Relaxed surfaces of NiRe3 (Pm-3m)

Miller indices refer to the conventional cell with roughly a = 3.8 Å. A slab's termination, or an adsorbate's site, needn't be the most stable one. Unless it was free, the lattice is the bulk crystal's, which may come from another functional.

A (111) slab (7 Ni and 21 Re atoms), relaxed in PBEsol:
28
Lattice="5.3451 0 0 2.6725 4.629 0 0 0 27.6127" pbc="T T F"
Ni 0 0 7.328
Re 2.673 0.041 7.316
Re 1.372 2.294 7.316
Re 3.973 2.294 7.316
Re 1.333 0.77 9.392
Re 4.012 0.77 9.392
Re 2.673 3.089 9.392
Ni 5.345 3.086 9.498
Ni 2.673 1.543 11.623
Re 5.345 1.547 11.637
Re 4.013 3.855 11.637
Re 6.678 3.855 11.637
Ni 0 0 13.806
Re 2.673 0 13.806
Re 1.336 2.314 13.806
Re 4.009 2.314 13.806
Re 1.34 0.774 15.975
Re 4.005 0.774 15.975
Re 2.673 3.082 15.975
Ni 5.345 3.086 15.99
Ni 2.673 1.543 18.115
Re 5.345 1.54 18.221
Re 4.006 3.859 18.221
Re 6.684 3.859 18.221
Ni 0 0 20.285
Re 4.044 2.335 20.297
Re 6.646 2.335 20.297
Re 5.345 4.588 20.297

A (221) slab (18 Ni and 54 Re atoms), relaxed in PBEsol:
72
Lattice="5.3451 0 0 0 16.0352 0 0 0 25.8586" pbc="T T F"
Re 1.326 1.229 7.395
Re 4.02 1.229 7.395
Ni 0 7.04 8.012
Ni 2.673 15.143 7.999
Re 0 15.195 7.978
Re 2.673 7.059 8.083
Re 1.343 4.911 8.597
Re 4.002 4.911 8.597
Re 1.37 12.907 8.582
Re 3.975 12.907 8.582
Re 0 2.692 9.046
Re 2.673 10.755 9.145
Ni 2.673 2.67 9.212
Ni 0 10.688 9.202
Re 1.329 8.485 9.704
Re 4.016 8.485 9.704
Re 1.341 0.45 9.77
Re 4.004 0.45 9.77
Re 0 6.217 10.358
Ni 2.673 6.21 10.439
Re 2.673 14.219 10.372
Ni 0 14.269 10.479
Re 1.328 3.991 11.033
Re 4.017 3.991 11.033
Re 1.328 12.006 10.989
Re 4.017 12.006 10.989
Ni 0 1.783 11.68
Re 2.673 1.803 11.733
Re 0 9.783 11.67
Ni 2.673 9.795 11.663
Re 1.342 7.584 12.268
Re 4.003 7.584 12.268
Re 1.331 15.59 12.339
Re 4.014 15.59 12.339
Ni 0 5.345 12.929
Re 2.673 5.345 12.929
Re 0 13.363 12.929
Ni 2.673 13.363 12.929
Re 1.331 11.135 13.519
Re 4.014 11.135 13.519
Re 1.342 3.106 13.59
Re 4.003 3.106 13.59
Re 2.673 8.887 14.126
Re 0 0.907 14.189
Ni 2.673 0.896 14.196
Ni 0 8.907 14.179
Re 1.328 6.699 14.826
Re 4.017 6.699 14.826
Re 1.328 14.719 14.87
Re 4.017 14.719 14.87
Ni 2.673 4.48 15.419
Ni 0 12.456 15.379
Re 0 4.473 15.5
Re 2.673 12.506 15.486
Re 1.341 10.24 16.088
Re 4.004 10.24 16.088
Re 1.329 2.205 16.155
Re 4.016 2.205 16.155
Ni 2.673 8.02 16.647
Ni 0 0.002 16.656
Re 2.673 15.97 16.713
Re 0 7.998 16.813
Re 1.343 5.779 17.262
Re 4.002 5.779 17.262
Re 1.37 13.819 17.277
Re 3.975 13.819 17.277
Re 2.673 3.632 17.776
Ni 0 3.65 17.846
Re 0 11.53 17.881
Ni 2.673 11.582 17.86
Re 1.326 9.461 18.464
Re 4.02 9.461 18.464

A (110) slab (6 Ni and 18 Re atoms), relaxed in PBEsol with the first 8 atoms held:
24
Lattice="3.7795 0 0 0 5.3451 0 0 0 29.2189" pbc="T T F"
Re 0 0 12.605
Ni 0 2.673 12.605
Re 1.89 1.336 13.941
Re 1.89 4.009 13.941
Ni 0 0 15.278
Re 0 2.673 15.278
Re 1.89 1.336 16.614
Re 1.89 4.009 16.614
Ni 0 2.673 7.426
Re 0 0 7.47
Re 1.89 1.338 8.533
Re 1.89 4.007 8.533
Ni 0 0 9.976
Re 0 2.673 9.957
Re 1.89 1.343 11.249
Re 1.89 4.002 11.249
Re 0 0 17.954
Ni 0 2.673 17.961
Re 1.89 1.326 19.324
Re 1.89 4.019 19.324
Ni 0 0 20.586
Re 0 2.673 20.778
Re 1.89 1.319 21.835
Re 1.89 4.026 21.835
